Relaxed surfaces of Co3Si5 (P-4n2)

Miller indices refer to the conventional cell with roughly a = 5.4 Å, c = 12.9 Å. A slab's termination, or an adsorbate's site, needn't be the most stable one. Unless it was free, the lattice is the bulk crystal's, which may come from another functional.

A (112) slab (48 Co and 80 Si atoms, net moment 6 μB), relaxed in r2SCAN with the first 42 atoms held:
128
Lattice="7.7319 0 0 0 14.7892 0 0 0 26.8541" pbc="T T F"
Si 6.041 2.215 11.73
Si 3.976 3.687 11.653
Co 3.866 1.331 11.779
Co 5.799 5.028 11.779
Si 6.041 7.842 11.828
Co 3.866 8.726 11.779
Si 0.642 12.423 11.779
Si 3.224 12.423 11.779
Co 5.799 12.423 11.779
Si 3.976 6.37 11.906
Si 1.691 1.688 12.589
Si 5.206 10.439 12.701
Co 1.933 6.763 12.843
Co 1.933 14.157 12.843
Si 7.228 14.616 12.84
Si 1.933 4.353 12.88
Si 7.622 5.749 12.917
Si 2.526 10.324 12.889
Co 0 3.242 12.951
Co 0 10.637 12.951
Si 4.37 14.363 13.253
Si 0.504 8.462 13.601
Si 3.756 2.286 13.937
Co 3.866 4.793 13.903
Co 3.866 12.188 13.903
Co 5.799 1.273 14.011
Si 5.799 3.682 13.974
Si 3.362 8.209 14.014
Co 5.799 8.667 14.011
Si 6.392 12.501 13.965
Si 1.34 12.386 14.154
Si 5.557 6.348 14.265
Si 0.11 1.666 14.948
Si 2.175 0.193 15.026
Co 1.933 3.007 15.075
Si 2.175 5.821 15.124
Co 0 6.705 15.075
Co 1.933 10.402 15.075
Si 4.508 10.402 15.075
Si 7.09 10.402 15.075
Co 0 14.099 15.075
Si 0.11 4.348 15.201
Si 0.277 12.694 7.075
Si 5.921 1.687 7.173
Si 1.034 1.653 7.299
Si 5.472 7.639 7.402
Si 5.767 10.171 7.598
Si 3.708 11.468 7.623
Co 5.753 12.564 7.684
Co 3.559 1.669 7.752
Co 5.526 5.372 7.756
Si 3.114 5.621 7.753
Co 3.847 9.135 7.984
Si 4.378 14.374 8.145
Si 0.064 5.603 8.203
Si 7.513 8.448 8.203
Si 6.9 14.553 8.258
Co 7.358 3.352 8.356
Si 2.123 3.558 8.353
Si 4.915 3.374 8.577
Si 1.81 9.579 8.67
Co 7.635 10.782 8.654
Co 1.384 14.63 8.665
Co 1.607 7.208 8.793
Si 1.81 12.281 8.868
Co 5.752 1.411 9.625
Si 3.692 7.559 9.618
Si 2.874 1.581 9.741
Si 5.832 6.345 9.678
Si 6.499 12.447 9.674
Co 4.057 12.621 9.748
Si 0.321 1.654 9.77
Co 5.715 8.737 9.775
Co 3.993 5.141 9.897
Si 3.941 10.293 9.963
Si 7.5 4.208 10.472
Si 1.913 5.607 10.561
Si 2.386 14.224 10.575
Co 7.488 14.263 10.666
Si 5.092 14.396 10.738
Co 7.704 6.693 10.795
Si 7.043 10.285 10.784
Co 1.639 10.623 10.803
Co 1.792 3.23 10.885
Si 1.642 8.299 10.932
Si 5.508 14.526 15.922
Co 5.658 4.806 15.969
Co 3.838 1.342 16.059
Si 1.226 8.429 16.116
Co 5.505 12.202 16.051
Si 3.177 12.54 16.07
Co 3.622 8.562 16.188
Si 5.779 2.428 16.293
Si 6.252 8.601 16.279
Si 3.634 3.827 16.382
Si 0.075 12.532 16.891
Co 0.127 2.895 16.957
Si 4.187 6.382 17.084
Si 6.74 6.455 17.113
Co 0.191 10.204 17.106
Co 1.849 14.088 17.079
Si 7.558 0.477 17.236
Si 1.966 1.691 17.176
Co 1.886 6.625 17.229
Si 2.633 10.378 17.18
Si 5.676 10.544 17.986
Co 5.473 0.827 18.061
Co 5.25 8.195 18.189
Co 3.769 12.043 18.2
Si 5.676 13.246 18.184
Si 1.049 4.662 18.278
Si 5.989 4.477 18.501
Co 3.492 4.684 18.498
Si 3.034 8.272 18.596
Si 3.93 2.433 18.651
Si 0.512 8.451 18.71
Si 3.647 14.377 18.651
Co 7.713 13.69 18.87
Si 6.98 2.414 19.101
Co 1.66 2.664 19.098
Co 7.425 6.366 19.102
Co 1.887 10.261 19.17
Si 7.574 11.357 19.231
Si 1.901 12.654 19.256
Si 1.606 0.397 19.452
Si 4.9 6.383 19.555
Si 2.055 6.349 19.681
Si 4.143 10.131 19.779

A (110) slab (36 Co and 60 Si atoms, net moment 15.1 μB), relaxed in r2SCAN with the first 32 atoms held:
96
Lattice="7.7319 0 0 0 12.6071 0 0 0 24.92" pbc="T T F"
Si 3.756 8.246 10.876
Si 0.11 10.665 10.876
Si 4.37 0.727 11.227
Si 7.228 5.576 11.227
Co 1.933 1.117 11.469
Si 0.642 3.152 11.469
Si 3.224 3.152 11.469
Co 5.799 3.152 11.469
Co 1.933 5.186 11.469
Co 5.799 7.421 11.469
Co 1.933 9.455 11.469
Co 5.799 11.49 11.469
Si 7.228 0.727 11.711
Si 4.37 5.576 11.711
Si 0.11 8.246 12.063
Si 3.756 10.665 12.063
Si 5.799 9.455 12.76
Si 2.175 7.031 12.899
Si 1.691 11.88 12.899
Si 5.206 1.942 13.292
Si 6.392 4.361 13.292
Co 3.866 0 13.402
Co 0 2.242 13.402
Co 3.866 4.062 13.402
Co 0 6.304 13.402
Co 3.866 8.546 13.402
Co 0 10.365 13.402
Si 2.526 1.942 13.513
Si 1.34 4.361 13.513
Si 5.557 7.031 13.906
Si 6.041 11.88 13.906
Si 1.933 9.455 14.044
Si 0.615 0.878 7.291
Si 3.251 5.426 7.291
Si 7.424 7.763 7.296
Si 4.174 11.148 7.296
Si 7.109 3.127 7.411
Si 4.489 3.177 7.411
Si 3.284 1.02 7.677
Co 1.933 3.152 7.717
Si 0.582 5.284 7.677
Co 5.656 1.152 7.755
Co 5.942 5.152 7.755
Co 1.852 7.23 7.907
Co 2.014 11.681 7.907
Co 5.799 9.455 7.994
Si 3.916 8.221 8.073
Si 7.682 10.69 8.073
Si 1.933 9.455 8.55
Si 5.961 7.1 9.052
Si 5.637 11.811 9.052
Si 1.344 1.931 9.438
Si 2.522 4.372 9.438
Co 0.043 0.014 9.509
Co 3.823 6.289 9.509
Si 6.434 1.977 9.606
Co 3.96 2.3 9.572
Co 7.638 4.004 9.572
Si 5.164 4.327 9.606
Co 0.083 8.574 9.656
Co 3.783 10.337 9.656
Si 1.697 7.03 10.124
Si 2.169 11.88 10.124
Si 5.799 9.455 10.237
Si 7.639 8.271 14.617
Si 3.959 10.639 14.617
Si 0.762 0.928 15.076
Si 3.104 5.375 15.076
Co 5.799 9.455 15.142
Co 6.113 1.145 15.234
Co 5.485 5.158 15.234
Co 1.954 7.427 15.238
Co 1.912 11.484 15.238
Co 1.933 3.152 15.269
Si 4.511 3.031 15.396
Si 7.087 3.272 15.396
Si 3.886 0.377 15.731
Si 7.712 5.927 15.731
Si 3.966 8.31 16.072
Si 7.632 10.601 16.072
Si 1.933 9.455 16.752
Co 7.661 8.258 16.875
Co 3.937 10.652 16.875
Co 0.193 0.115 16.975
Co 3.673 6.189 16.975
Si 5.796 6.839 16.986
Si 5.802 12.072 16.986
Co 3.615 2.153 17.185
Co 0.251 4.15 17.185
Si 1.329 2.097 17.346
Si 2.537 4.207 17.346
Si 6.522 2 17.492
Si 5.076 4.303 17.492
Si 1.436 6.468 17.58
Si 5.799 9.455 17.57
Si 2.43 12.443 17.58

A (111) slab (36 Co and 60 Si atoms, net moment 12.7 μB), relaxed in r2SCAN with the first 38 atoms held:
96
Lattice="7.7319 0 0 3.866 13.1865 0 0 0 25.4358" pbc="T T F"
Si 4.37 4.693 10.724
Si 3.756 7.491 10.708
Co 7.732 12.053 10.706
Co 5.799 6.528 11.034
Si 9.907 11.21 10.974
Si 5.206 0.756 11.17
Si 2.526 0.691 11.381
Co 7.732 1.01 11.363
Si 7.842 9.803 11.418
Co 9.665 8.473 11.63
Si 7.842 7.143 11.843
Co 3.866 2.75 11.897
Si 6.392 3.069 11.879
Si 1.34 3.004 12.09
Co 5.799 10.418 12.227
Si 2.175 5.736 12.286
Si 4.37 12.253 12.536
Co 7.732 4.893 12.554
Si 3.756 9.456 12.552
Si 5.799 8.095 12.865
Co 9.665 12.554 12.882
Si 7.228 12.111 12.999
Si 5.557 5.441 13.249
Co 3.866 7.037 13.211
Co 1.933 1.313 13.478
Si 4.508 1.313 13.478
Si 7.09 1.313 13.478
Co 7.732 8.776 13.745
Si 9.423 10.372 13.707
Si 3.362 3.702 13.958
Co 5.799 3.258 14.075
Si 9.665 7.718 14.092
Si 8.236 3.56 14.42
Si 7.622 6.357 14.404
Co 3.866 10.92 14.402
Co 1.933 5.394 14.73
Si 6.041 10.077 14.671
Si 5.206 12.809 14.866
Si 2.132 1.278 7.217
Co 0.134 0.116 7.285
Si 5.876 12.007 7.534
Si 6.572 2.173 7.55
Co 4.144 2.257 7.727
Si 3.685 10.924 7.74
Si 2.54 4.119 8.035
Si 5.252 4.201 8.198
Si 3.941 8.231 8.195
Si 7.948 13.161 8.224
Co 5.542 9.889 8.376
Co 7.751 4.203 8.464
Si 6.452 6.358 8.657
Si 7.632 10.47 8.84
Co 9.594 11.613 8.794
Si 9.669 9.182 8.93
Co 3.833 5.982 8.989
Si 9.194 6.151 9.03
Si 6.957 0.309 9.291
Co 1.704 0.416 9.398
Si 8.442 2.452 9.593
Si 3.253 2.317 9.682
Co 7.827 8.049 9.665
Co 5.834 2.562 9.835
Si 5.489 11.435 10.074
Co 3.754 9.848 10.241
Si 5.814 8.82 10.339
Co 2.127 4.312 10.427
Si 7.123 4.757 10.412
Co 7.624 13.008 14.948
Si 10.287 12.818 15.033
Co 5.772 7.274 15.12
Si 3.948 8.718 15.188
Si 2.765 1.821 15.526
Si 3.904 6.06 15.536
Co 7.96 1.569 15.575
Si 6 4.801 15.737
Co 9.568 9.377 15.79
Co 3.917 3.778 16.095
Si 5.847 2.302 16.263
Si 7.645 8.238 16.349
Si 8.271 11.258 16.423
Co 5.961 11.423 16.45
Co 7.839 5.812 16.651
Si 9.719 7.102 16.779
Si 10.855 11.219 16.79
Co 5.603 0.095 16.966
Co 4.127 7.586 17.14
Si 1.965 4.454 17.197
Si 5.724 9.223 17.228
Si 3.309 0.102 17.282
Si 0.777 0.122 17.368
Co 2.077 2.108 17.534
Si 7.789 3.075 17.65
Co 5.841 4.116 17.812
Si 6.033 6.573 17.761
Si 4.328 2.332 18.118
Si 3.942 5.377 18.126

A (001) slab (24 Co and 40 Si atoms, net moment 11.7 μB), relaxed in r2SCAN with the first 20 atoms held:
64
Lattice="5.4673 0 0 0 10.9346 0 0 0 26.6271" pbc="T T F"
Co 0 0 11.799
Co 0 5.467 11.799
Si 1.708 1.864 12.099
Si 3.759 3.603 12.099
Si 1.708 7.332 12.099
Si 3.759 9.07 12.099
Co 2.734 0 12.924
Co 2.734 5.467 12.924
Si 4.628 1.552 13.314
Si 0.84 3.915 13.314
Si 4.628 7.019 13.314
Si 0.84 9.383 13.314
Co 2.734 2.734 14.041
Co 2.734 8.201 14.041
Si 1.552 0.84 14.768
Si 3.915 4.628 14.768
Si 1.552 6.307 14.768
Si 3.915 10.095 14.768
Co 0 2.734 15.158
Co 0 8.201 15.158
Si 3.908 3.881 7.313
Si 1.56 7.054 7.313
Si 1.558 3.864 7.591
Si 3.909 7.07 7.591
Co 0 5.467 7.832
Si 4.158 1.679 8.257
Si 1.31 9.256 8.257
Si 1.242 1.792 8.637
Si 4.225 9.143 8.637
Co 2.734 0 8.887
Co 2.734 5.467 8.962
Co 0 0 9.245
Si 4.674 4.414 9.668
Si 0.794 6.52 9.668
Co 2.877 2.773 10.028
Co 2.59 8.162 10.028
Si 3.725 0.815 10.75
Si 1.805 4.528 10.841
Si 3.663 6.407 10.841
Si 1.742 10.12 10.75
Co 0.018 2.719 10.929
Co 5.45 8.216 10.929
Si 1.848 3.69 16.042
Si 3.619 7.245 16.042
Co 0 0 16.057
Si 3.613 1.705 16.089
Si 1.855 9.23 16.089
Co 0 5.467 16.25
Co 2.734 5.467 17.148
Co 2.734 0 17.325
Si 0.77 1.674 17.254
Si 4.514 3.711 17.341
Si 0.954 7.224 17.341
Si 4.697 9.261 17.254
Co 2.619 2.719 17.997
Co 2.848 8.216 17.997
Si 1.001 4.698 18.507
Si 4.466 6.237 18.507
Co 0.111 2.665 19.055
Co 5.356 8.269 19.055
Si 3.983 1.16 19.258
Si 1.485 9.774 19.258
Si 1.626 1.161 19.618
Si 3.842 9.774 19.618

A (103) slab (48 Co and 80 Si atoms, net moment 11.7 μB), relaxed in r2SCAN with the first 46 atoms held:
128
Lattice="5.4673 0 0 0 20.6872 0 0 0 26.9148" pbc="T T F"
Co 0 0.873 11.031
Co 2.734 11.217 11.031
Si 3.573 6.303 11.063
Si 4.628 16.646 11.063
Co 0 4.835 11.7
Co 2.734 15.178 11.7
Co 2.734 1.427 11.752
Co 2.734 8.364 11.805
Si 0.869 9.68 11.834
Co 0 11.771 11.752
Co 0 18.707 11.805
Si 1.864 20.023 11.834
Si 4.442 2.854 12.182
Si 3.759 13.197 12.182
Si 1.182 6.624 12.65
Si 1.552 16.968 12.65
Si 3.647 10.328 12.862
Si 4.554 20.671 12.862
Si 1.894 3.842 12.954
Si 0.84 14.185 12.954
Si 4.598 8.054 13.084
Si 3.603 18.397 13.084
Si 1.025 1.475 13.241
Si 1.708 11.819 13.241
Si 4.286 5.293 13.674
Si 3.915 15.637 13.674
Si 1.821 8.88 13.975
Si 0.913 19.223 13.975
Co 0 10.158 14.14
Co 2.734 20.502 14.14
Co 0 3.348 14.251
Co 2.734 13.692 14.251
Si 3.573 1.968 14.395
Co 2.734 6.882 14.363
Si 4.628 12.312 14.395
Co 0 17.225 14.363
Co 0 0.5 15.031
Co 2.734 10.844 15.031
Co 2.734 4.029 15.137
Co 0 7.436 15.084
Co 0 14.373 15.137
Co 2.734 17.78 15.084
Si 0.869 5.345 15.166
Si 1.864 15.688 15.166
Si 3.759 8.863 15.513
Si 4.442 19.206 15.513
Si 4.044 3.459 7.061
Si 4.157 13.802 7.061
Si 4.326 0.071 7.172
Si 1.228 7.013 7.229
Si 3.875 10.415 7.172
Si 1.506 17.356 7.229
Co 2.803 1.601 7.721
Co 5.398 11.945 7.721
Co 0.058 5.077 7.876
Co 2.676 15.421 7.876
Co 2.762 8.562 7.958
Co 5.439 18.905 7.958
Si 0.98 0.282 8.448
Si 1.889 3.617 8.395
Si 1.754 10.626 8.448
Si 0.844 13.961 8.395
Si 4.528 7.104 8.543
Co 5.432 9.226 8.503
Si 3.673 17.447 8.543
Co 2.769 19.569 8.503
Co 5.425 2.294 8.617
Co 2.776 12.638 8.617
Co 2.687 5.776 8.747
Co 0.046 16.12 8.747
Si 4.404 4.11 9.567
Si 3.797 14.454 9.567
Si 3.557 1.143 9.684
Si 1.697 7.936 9.749
Si 4.644 11.487 9.684
Si 1.036 18.279 9.749
Si 0.804 5.73 9.897
Si 1.929 16.073 9.897
Si 3.71 9.274 9.965
Si 4.491 19.618 9.965
Si 1.013 2.77 10.577
Si 1.72 13.114 10.577
Co 2.661 4.224 10.919
Co 5.279 7.755 10.901
Co 0.073 14.568 10.919
Co 2.922 18.099 10.901
Si 0.975 2.527 16.048
Si 1.759 12.87 16.048
Si 3.738 6.038 16.219
Si 4.463 16.382 16.219
Si 2.066 0.162 16.357
Si 0.668 10.506 16.357
Si 1.776 7.592 16.491
Si 0.958 17.936 16.491
Si 4.697 1.201 17.09
Si 3.504 11.545 17.09
Si 4.242 3.863 17.237
Si 3.959 14.207 17.237
Co 2.724 2.205 17.303
Co 2.585 9.504 17.306
Co 0.01 12.548 17.303
Co 0.149 19.848 17.306
Si 1.673 4.717 17.361
Co 0.13 6.422 17.379
Si 1.061 15.061 17.361
Co 2.603 16.766 17.379
Co 0.565 2.925 18.334
Si 3.983 7.951 18.26
Co 2.168 13.268 18.334
Si 4.218 18.295 18.26
Co 4.823 10.261 18.401
Co 3.378 20.605 18.401
Co 3.404 5.69 18.493
Co 4.797 16.033 18.493
Si 0.878 8.584 18.607
Si 1.856 18.927 18.607
Si 1.334 0.809 18.776
Si 1.4 11.152 18.776
Si 2.577 3.622 19.291
Si 5.326 4.903 19.28
Si 0.157 13.965 19.291
Si 2.875 15.246 19.28
Si 4.175 1.875 19.364
Si 4.026 12.219 19.364
Si 1.557 6.516 19.465
Si 1.176 16.86 19.465
Si 3.016 9.671 19.739
Si 5.185 20.015 19.739
